Relaxed structures from a DFT study of an O vacancy holding one H in amorphous In-Ga-Zn oxide (In:Ga:Zn = 2:1:3)

They can include metastable forms and reference structures, such as a clean host or a free molecule. Learned potentials proposed many of the starting structures, and made any amorphous part.

A periodic cell (Ga12HIn24O89Zn36, charge +1), relaxed in r2SCAN:
162
Lattice="12.6329 0 0 0 12.6329 0 0 0 12.6329" pbc="T T T"
Ga 8.934 4.42 0.091
Zn 8.58 9.518 0.105
In 6.479 12.092 0.06
Zn 4.452 5.971 0.348
Zn 1.504 1.846 0.416
O 3.449 2.172 0.367
Ga 0.771 5.107 0.407
Zn 10.948 7.111 0.456
In 1.759 8.485 0.453
Zn 11.46 9.952 0.49
O 1.612 10.859 0.638
O 2.345 6.152 0.73
O 8.538 11.363 0.675
Zn 10.78 0.482 0.754
O 12.157 1.85 0.758
O 5.747 7.259 1.128
O 5.696 10.342 1.083
O 12.445 8.425 1.31
Zn 3.6 10.852 1.292
O 6.241 0.998 1.423
O 5.159 4.345 1.393
O 9.47 3.783 1.729
O 11.238 11.476 1.733
In 7.897 2.208 1.839
In 7.923 6.792 1.902
O 8.138 8.827 1.992
Zn 4.04 2.684 2.108
O 0.254 4.435 2.094
O 2.943 9.041 2.104
O 10.279 6.472 2.235
Zn 0.585 11.695 2.152
O 1.451 0.858 2.369
O 9.463 0.897 2.36
Zn 4.574 8.091 2.42
Ga 9.294 11.633 2.372
Ga 6.772 9.919 2.529
Zn 0.23 2.41 2.593
Zn 2.224 5.67 2.708
Zn 11.733 7.634 2.978
O 3.966 11.676 3.056
Zn 5.749 0.142 3.191
In 10.92 4.601 3.17
Ga 5.198 5.088 3.177
O 7.357 11.532 3.171
O 3.236 4.086 3.263
O 7.04 5.611 3.306
O 4.034 6.519 3.335
O 1.044 6.987 3.599
Zn 1.556 8.885 3.552
O 4.596 1.699 3.667
O 5.561 9.188 3.753
O 0.919 10.677 3.781
O 7.52 2.437 3.872
In 2.805 0.638 4.011
O 11.537 2.419 3.983
O 9.783 11.059 4.035
In 9.55 1.845 4.385
O 11.342 8.593 4.5
In 3.941 10.366 4.699
O 1.786 2.353 4.817
In 11.699 10.667 4.753
O 9.565 4.084 4.852
In 7.52 4.319 4.962
O 5.342 4.483 4.97
O 11.919 5.292 4.995
Ga 3.162 3.685 5.082
Zn 3.698 6.919 5.17
O 2.756 8.681 5.237
In 8.028 11.476 5.221
Zn 5.8 1.97 5.349
Ga 0.778 6.247 5.297
O 6.131 12.571 5.361
Zn 6.361 8.6 5.465
Zn 9.709 8.699 5.465
O 7.991 9.437 5.695
In 0.058 1.838 5.768
O 2.478 5.413 5.777
O 3.175 12.07 5.775
O 9.203 0.462 5.868
O 12.311 12.424 5.902
O 4.129 2.633 6.264
O 5.249 7.269 6.27
O 5.068 9.992 6.486
O 7.23 2.597 6.615
In 10.523 5.003 6.554
O 0.588 7.381 6.731
O 10.855 10.073 6.663
Zn 5.527 5.41 6.756
O 7.512 5.479 6.847
O 9.983 7.087 6.759
Zn 1.453 11.89 6.778
O 11.63 3.104 6.948
Ga 1.977 8.571 6.959
In 5.098 11.975 7.112
Zn 11.525 8.3 7.321
Zn 10.96 11.873 7.385
Zn 8.159 0.931 7.483
O 1.375 10.148 7.504
O 1.424 1.014 7.668
Zn 8.356 7.097 7.813
In 3.161 2.1 7.939
In 4.999 8.512 8.031
Zn 2.789 5.627 8.057
O 6.984 12.038 8.142
O 1.954 3.846 8.216
O 3.087 7.692 8.205
In 7.499 3.833 8.264
O 9.574 4.017 8.269
Zn 10.525 2.285 8.389
Zn 0.094 3.882 8.378
O 4.652 4.945 8.404
O 9.87 0.513 8.499
O 4.594 0.615 8.69
O 6.972 8.193 8.699
O 11.841 5.491 8.897
O 12.14 11.796 9.047
O 11.924 8.517 9.234
Zn 0.494 10.075 9.256
Zn 0.543 0.76 9.379
O 7.55 1.996 9.387
O 4.995 10.123 9.416
Ga 6.308 0.581 9.64
O 12.119 2.401 9.636
In 7.265 10.227 9.572
O 9.254 6.966 9.713
Zn 10.113 5.232 9.764
O 9.337 10.289 9.759
O 7.078 5.041 9.926
O 2.118 5.854 10.009
O 3.254 2.514 10.087
H 4.128 2.948 10.179
Ga 5.226 4.928 10.17
In 0.189 6.813 10.176
Zn 10.221 8.648 10.204
Zn 1.961 3.983 10.31
O 2.049 10.888 10.256
In 10.386 11.981 10.288
Zn 3.13 7.405 10.596
In 7.408 6.966 10.732
Ga 3.735 10.345 10.737
O 7.14 11.945 10.768
Zn 8.609 2.125 10.976
O 4.974 6.547 11.064
O 1.332 8.262 11.101
O 9.923 3.906 11.238
O 1.416 0.694 11.317
In 3.553 0.804 11.35
O 5.576 1.296 11.266
O 7.204 8.922 11.445
O 10.111 1.045 11.577
In 11.647 2.755 11.602
O 11.853 11.195 11.67
Ga 1.011 11.522 11.662
O 1.004 3.619 11.943
O 3.757 8.859 11.852
O 12.091 5.961 12.054
O 4.198 11.617 12.051
In 5.502 3.178 12.199
O 10.23 8.668 12.206
O 7.639 3.032 12.502
Zn 5.582 8.743 12.483
O 8.301 6.119 12.585

A periodic cell (Ga12HIn24O89Zn36, charge +1), relaxed in HSE06:
162
Lattice="12.6329 0 0 0 12.6329 0 0 0 12.6329" pbc="T T T"
Ga 8.931 4.415 0.094
Zn 8.572 9.511 0.1
In 6.486 12.076 0.069
Zn 1.495 1.845 0.414
O 3.448 2.192 0.382
Ga 0.761 5.096 0.423
Zn 4.475 5.954 0.366
Zn 10.968 7.127 0.457
In 1.745 8.49 0.471
Zn 11.459 9.961 0.472
O 1.602 10.852 0.644
Zn 10.763 0.478 0.72
O 12.143 1.842 0.727
O 2.338 6.131 0.745
O 8.525 11.355 0.675
O 5.741 7.259 1.147
O 5.698 10.338 1.078
O 12.44 8.437 1.314
Zn 3.598 10.838 1.291
O 6.253 0.983 1.412
O 5.172 4.338 1.427
O 9.457 3.786 1.732
O 11.222 11.485 1.709
In 7.887 2.207 1.831
In 7.936 6.798 1.895
O 8.125 8.822 1.986
Zn 4.027 2.722 2.128
O 0.192 4.412 2.081
O 2.934 9.025 2.102
O 10.272 6.476 2.226
Zn 0.569 11.695 2.155
O 9.449 0.903 2.338
O 1.432 0.867 2.37
Zn 4.572 8.091 2.44
Ga 9.297 11.641 2.359
Ga 6.771 9.922 2.524
Zn 0.165 2.391 2.571
Zn 2.255 5.7 2.716
Zn 11.719 7.641 2.98
O 3.953 11.669 3.057
Zn 5.74 0.147 3.19
In 10.9 4.614 3.157
Ga 5.247 5.106 3.192
O 7.355 11.53 3.164
O 3.196 4.089 3.286
O 7.078 5.638 3.311
O 4.062 6.51 3.358
O 1.041 6.992 3.598
Zn 1.555 8.895 3.558
O 4.577 1.692 3.664
O 5.557 9.208 3.751
O 0.878 10.673 3.78
O 7.531 2.454 3.853
In 2.797 0.636 3.995
O 11.511 2.389 3.993
O 9.791 11.09 4.024
In 9.53 1.837 4.362
O 11.313 8.602 4.492
In 3.948 10.377 4.704
O 1.768 2.312 4.847
O 9.571 4.082 4.842
In 11.679 10.656 4.763
In 7.542 4.322 4.958
O 5.403 4.471 4.955
O 11.902 5.304 4.98
Ga 3.082 3.682 5.084
Zn 3.694 6.919 5.189
O 2.766 8.695 5.227
In 8.032 11.485 5.194
Ga 0.761 6.255 5.287
Zn 5.771 2.012 5.351
O 6.141 12.591 5.355
Zn 6.354 8.618 5.461
Zn 9.701 8.689 5.496
O 7.987 9.46 5.668
O 9.181 0.471 5.843
In 0.025 1.819 5.753
O 2.45 5.417 5.766
O 3.178 12.076 5.752
O 12.311 12.415 5.907
O 4.101 2.695 6.263
O 5.26 7.272 6.272
In 10.519 4.991 6.532
O 5.061 10.004 6.49
O 7.228 2.605 6.616
Zn 5.541 5.405 6.747
O 0.587 7.398 6.708
O 10.859 10.059 6.67
O 7.525 5.464 6.85
O 9.988 7.069 6.773
Zn 1.47 11.894 6.773
O 11.654 3.115 6.939
Ga 1.98 8.575 6.945
In 5.128 11.984 7.09
Zn 11.531 8.283 7.34
Zn 10.976 11.864 7.386
Zn 8.155 0.92 7.473
O 1.383 10.148 7.497
O 1.444 1.004 7.683
Zn 8.352 7.073 7.83
In 3.161 2.101 7.93
In 5 8.519 8.026
Zn 2.808 5.629 8.085
O 1.971 3.847 8.247
O 3.098 7.691 8.163
O 6.986 12.029 8.151
In 7.523 3.825 8.26
O 9.593 4.021 8.256
Zn 10.551 2.285 8.381
Zn 0.11 3.88 8.378
O 4.67 4.955 8.409
O 9.879 0.516 8.478
O 4.623 0.642 8.628
O 6.969 8.209 8.69
O 11.874 5.484 8.941
O 12.143 11.8 9.049
Zn 0.496 10.079 9.242
O 11.937 8.505 9.255
Zn 0.565 0.756 9.386
O 7.549 1.994 9.385
O 4.988 10.102 9.426
Ga 6.296 0.585 9.631
O 12.128 2.393 9.637
In 7.255 10.226 9.579
O 9.255 6.966 9.72
Zn 10.13 5.233 9.76
O 9.322 10.306 9.787
O 7.089 5.051 9.904
O 2.14 5.856 10.028
O 3.271 2.487 10.083
H 4.155 2.88 10.163
Ga 5.245 4.937 10.166
In 0.212 6.808 10.199
Zn 10.221 8.659 10.204
Zn 2.005 3.981 10.335
O 2.043 10.864 10.269
In 10.397 11.985 10.268
In 7.422 6.957 10.735
Zn 3.144 7.388 10.657
Ga 3.735 10.346 10.743
O 7.078 11.932 10.769
Zn 8.599 2.127 10.979
O 4.992 6.538 11.085
O 1.345 8.236 11.136
O 5.562 1.319 11.249
O 1.438 0.679 11.329
O 9.93 3.906 11.25
In 3.56 0.818 11.403
O 7.203 8.901 11.439
O 10.106 1.039 11.544
In 11.648 2.757 11.587
O 11.86 11.205 11.655
Ga 1.019 11.514 11.666
O 0.996 3.62 11.944
O 3.762 8.869 11.864
O 12.105 5.969 12.064
O 4.186 11.621 12.053
In 5.501 3.188 12.195
O 10.228 8.672 12.207
O 7.633 3.032 12.507
Zn 5.587 8.729 12.487
O 8.281 6.104 12.59

A periodic cell (Ga12HIn24O89Zn36, charge +1), relaxed in r2SCAN:
162
Lattice="12.6329 0 0 0 12.6329 0 0 0 12.6329" pbc="T T T"
Zn 4.303 5.854 0
O 8.189 6.032 0.068
Zn 8.515 9.419 0.129
In 6.432 12.093 0.143
Ga 8.939 4.369 0.172
O 3.479 2.187 0.393
Ga 0.768 5.08 0.436
In 1.78 8.514 0.387
Zn 11.468 9.988 0.448
Zn 1.571 1.824 0.468
Zn 11.029 7.152 0.479
O 1.661 10.908 0.633
O 2.327 6.136 0.703
O 8.455 11.26 0.737
O 12.23 1.864 0.813
Zn 10.773 0.582 0.873
O 5.483 7.045 0.981
O 5.637 10.282 1.086
O 12.473 8.458 1.298
Zn 3.602 10.872 1.315
H 6.145 4.549 1.358
O 6.185 0.917 1.575
O 11.221 11.497 1.703
O 9.366 3.881 1.899
In 7.743 2.268 1.959
O 8.051 8.703 1.977
Zn 4.238 2.522 2.11
O 5.944 3.92 2.072
O 0.303 4.423 2.143
In 8.198 6.667 2.095
O 2.936 9.011 2.069
Zn 0.57 11.691 2.139
O 10.384 6.465 2.28
O 1.495 0.811 2.396
O 9.387 0.908 2.364
Zn 4.545 7.999 2.357
Ga 9.269 11.624 2.374
Ga 6.744 9.859 2.519
Zn 0.388 2.425 2.716
Zn 2.32 5.65 2.69
Zn 11.826 7.669 2.993
O 3.962 11.635 3.112
O 3.417 4.07 3.211
O 7.341 11.436 3.231
Zn 5.749 0.059 3.33
In 10.972 4.545 3.255
Ga 5.284 5.138 3.409
O 4.064 6.511 3.438
Zn 1.597 8.905 3.531
O 7.092 5.871 3.629
O 1.104 6.978 3.598
O 5.523 9.115 3.722
O 4.585 1.644 3.768
O 0.903 10.675 3.768
O 7.561 2.392 4.028
O 11.563 2.403 4.006
O 9.811 11.082 4.037
In 2.796 0.585 4.074
In 9.591 1.787 4.409
O 11.383 8.578 4.536
O 1.743 2.405 4.686
In 4.001 10.339 4.75
In 11.717 10.677 4.785
Ga 3.211 3.621 5.04
O 9.621 4.056 4.958
O 11.933 5.291 5.05
In 7.593 4.281 5.077
O 5.401 4.385 5.091
Zn 3.645 6.948 5.241
Ga 0.786 6.259 5.289
O 2.732 8.71 5.271
In 8.044 11.431 5.256
Zn 5.808 1.951 5.42
Zn 6.416 8.531 5.374
O 6.14 12.544 5.446
Zn 9.741 8.66 5.491
O 8.019 9.386 5.692
In 0.124 1.864 5.838
O 2.459 5.37 5.774
O 3.181 12.025 5.848
O 9.215 0.418 5.912
O 12.355 12.449 5.946
O 5.25 7.319 6.246
O 4.038 2.499 6.268
O 5.132 10.031 6.506
O 7.2 2.565 6.726
In 10.573 5.002 6.66
Zn 5.607 5.496 6.713
O 10.844 10.076 6.668
O 9.997 7.084 6.827
O 0.633 7.339 6.785
Zn 1.475 11.919 6.899
O 11.638 3.08 7.016
O 7.543 5.451 6.974
Ga 1.95 8.634 6.985
In 5.04 12.004 7.214
Zn 11.546 8.322 7.343
Zn 10.974 11.874 7.398
Zn 8.148 0.896 7.511
O 1.23 10.15 7.539
O 1.558 1.089 7.698
Zn 2.558 5.659 7.928
Zn 8.368 7.097 7.881
In 5.035 8.547 8.011
In 3.295 2.295 8.133
O 4.421 5.009 8.07
O 3.092 7.814 8.226
O 6.907 12.107 8.224
Zn 10.48 2.228 8.419
O 1.895 3.813 8.398
In 7.503 3.781 8.369
O 9.568 3.978 8.352
O 9.852 0.448 8.531
Zn 0.042 3.821 8.527
O 6.964 8.177 8.727
O 4.512 0.664 8.934
O 11.783 5.476 8.9
O 12.167 11.807 9.047
Zn 0.596 0.766 9.344
O 11.813 8.496 9.27
Zn 0.455 10.041 9.378
O 5.01 10.188 9.39
O 7.644 1.95 9.467
Ga 6.359 0.598 9.741
O 12.059 2.316 9.673
In 7.235 10.185 9.673
Ga 4.852 4.947 9.81
O 9.103 6.84 9.828
O 9.307 10.27 9.847
Zn 10.105 5.181 9.854
O 2.052 5.946 9.915
O 6.715 4.802 10.024
O 3.913 3.272 10.183
In 0.13 6.817 10.188
Zn 10.1 8.565 10.243
O 2.087 10.934 10.222
In 10.432 11.953 10.317
Zn 2.114 4.076 10.419
Zn 3.036 7.598 10.357
O 4.816 6.56 10.732
Ga 3.784 10.453 10.741
In 7.211 6.793 10.802
O 7.091 11.908 10.854
O 1.242 8.354 11.044
Zn 8.615 2.05 11.111
In 3.681 0.983 11.222
O 1.556 0.789 11.256
O 9.973 3.89 11.348
O 5.701 1.408 11.364
O 7.138 8.8 11.472
O 10.149 0.997 11.645
In 11.695 2.707 11.639
O 11.973 11.176 11.626
Ga 1.12 11.605 11.65
O 3.721 8.902 11.772
O 1.041 3.623 11.939
O 4.21 11.741 12.036
In 5.445 3.351 12.084
O 12.101 5.953 12.075
O 10.22 8.662 12.241
Zn 5.503 8.669 12.51
O 7.656 2.993 12.569

A periodic cell (Ga12HIn24O89Zn36, charge +1), relaxed in HSE06:
162
Lattice="12.6329 0 0 0 12.6329 0 0 0 12.6329" pbc="T T T"
Zn 4.316 5.846 0.01
O 8.184 6.015 0.075
Zn 8.512 9.395 0.133
Ga 8.939 4.357 0.178
In 6.456 12.058 0.151
O 3.462 2.18 0.421
In 1.776 8.509 0.399
Zn 11.471 9.987 0.435
Zn 1.557 1.816 0.458
Ga 0.757 5.064 0.451
Zn 11.048 7.155 0.481
O 1.654 10.901 0.638
O 2.318 6.103 0.727
O 8.455 11.239 0.74
Zn 10.757 0.558 0.83
O 12.216 1.841 0.775
O 5.471 7.049 0.996
O 5.647 10.268 1.084
O 12.476 8.46 1.305
Zn 3.603 10.855 1.315
H 6.056 4.525 1.351
O 6.217 0.89 1.555
O 11.208 11.494 1.687
In 7.739 2.259 1.947
O 9.368 3.873 1.899
O 8.04 8.689 1.979
Zn 4.211 2.596 2.133
O 5.907 3.927 2.097
O 0.234 4.391 2.128
In 8.208 6.665 2.085
O 2.927 8.994 2.067
Zn 0.559 11.682 2.144
O 9.381 0.905 2.341
O 10.376 6.462 2.275
O 1.465 0.815 2.408
Zn 4.548 8.002 2.378
Ga 9.275 11.625 2.366
Ga 6.749 9.858 2.519
Zn 0.304 2.393 2.675
Zn 2.35 5.681 2.704
Zn 11.812 7.669 2.996
O 3.95 11.632 3.111
O 7.342 11.433 3.225
Zn 5.741 0.069 3.315
O 3.379 4.085 3.264
In 10.956 4.554 3.253
Ga 5.331 5.158 3.441
O 4.097 6.506 3.465
Zn 1.597 8.909 3.538
O 7.135 5.869 3.621
O 1.103 6.979 3.607
O 5.517 9.14 3.723
O 4.573 1.642 3.755
O 0.867 10.663 3.771
O 7.578 2.406 4.003
O 11.535 2.384 4.014
O 9.818 11.107 4.03
In 2.793 0.595 4.053
In 9.574 1.772 4.381
O 11.357 8.582 4.529
O 1.728 2.369 4.729
In 3.998 10.358 4.754
In 11.7 10.662 4.792
O 9.633 4.056 4.956
O 11.921 5.304 5.046
Ga 3.129 3.627 5.064
In 7.622 4.276 5.079
O 5.478 4.383 5.094
In 8.046 11.446 5.231
Ga 0.77 6.272 5.293
Zn 3.644 6.959 5.258
O 2.74 8.727 5.272
Zn 5.783 1.997 5.413
Zn 6.407 8.57 5.378
O 6.149 12.569 5.436
Zn 9.733 8.655 5.523
O 8.017 9.417 5.67
In 0.083 1.848 5.816
O 2.435 5.383 5.783
O 3.185 12.047 5.819
O 9.199 0.427 5.886
O 12.35 12.445 5.944
O 5.259 7.34 6.247
O 4.031 2.575 6.283
O 5.113 10.055 6.51
In 10.571 4.994 6.65
O 7.209 2.57 6.722
Zn 5.638 5.515 6.7
O 10.854 10.063 6.674
O 10.006 7.071 6.843
O 0.642 7.359 6.777
Zn 1.491 11.929 6.878
O 11.66 3.089 7.01
O 7.566 5.44 6.98
Ga 1.959 8.647 6.987
In 5.067 12.026 7.187
Zn 11.553 8.306 7.361
Zn 10.989 11.866 7.397
Zn 8.144 0.887 7.5
O 1.237 10.162 7.527
O 1.572 1.074 7.718
Zn 2.563 5.647 7.936
Zn 8.367 7.08 7.899
In 5.041 8.566 8.008
In 3.289 2.271 8.131
O 4.438 5.097 8.062
O 3.103 7.854 8.231
O 6.911 12.099 8.224
O 9.583 3.978 8.344
Zn 10.505 2.228 8.414
O 1.916 3.795 8.421
In 7.524 3.771 8.361
O 9.86 0.452 8.511
Zn 0.06 3.817 8.524
O 6.97 8.209 8.704
O 4.53 0.667 8.881
O 11.806 5.47 8.93
O 12.163 11.811 9.053
O 11.829 8.487 9.289
Zn 0.609 0.759 9.353
Zn 0.455 10.052 9.353
O 5.019 10.168 9.414
O 7.632 1.948 9.465
Ga 6.344 0.594 9.725
O 12.071 2.312 9.676
In 7.232 10.181 9.68
Ga 4.87 4.972 9.787
O 9.099 6.838 9.838
Zn 10.116 5.181 9.85
O 2.059 5.949 9.907
O 9.298 10.281 9.869
O 6.73 4.813 9.995
O 3.95 3.313 10.171
In 0.146 6.808 10.206
Zn 10.104 8.574 10.248
O 2.083 10.905 10.236
In 10.435 11.955 10.298
Zn 2.144 4.082 10.435
Zn 3.044 7.596 10.361
Ga 3.785 10.443 10.745
O 4.836 6.552 10.754
In 7.224 6.776 10.816
O 7.054 11.903 10.853
Zn 8.607 2.044 11.105
O 1.252 8.318 11.079
O 1.583 0.765 11.259
In 3.686 0.965 11.3
O 5.678 1.416 11.337
O 9.98 3.891 11.359
O 7.141 8.774 11.467
O 10.145 0.989 11.611
In 11.691 2.712 11.626
O 11.972 11.19 11.622
Ga 1.122 11.586 11.653
O 3.72 8.9 11.778
O 1.031 3.623 11.936
In 5.46 3.354 12.046
O 4.21 11.723 12.047
O 12.113 5.953 12.082
O 10.222 8.656 12.245
Zn 5.503 8.653 12.504
O 7.663 2.982 12.571
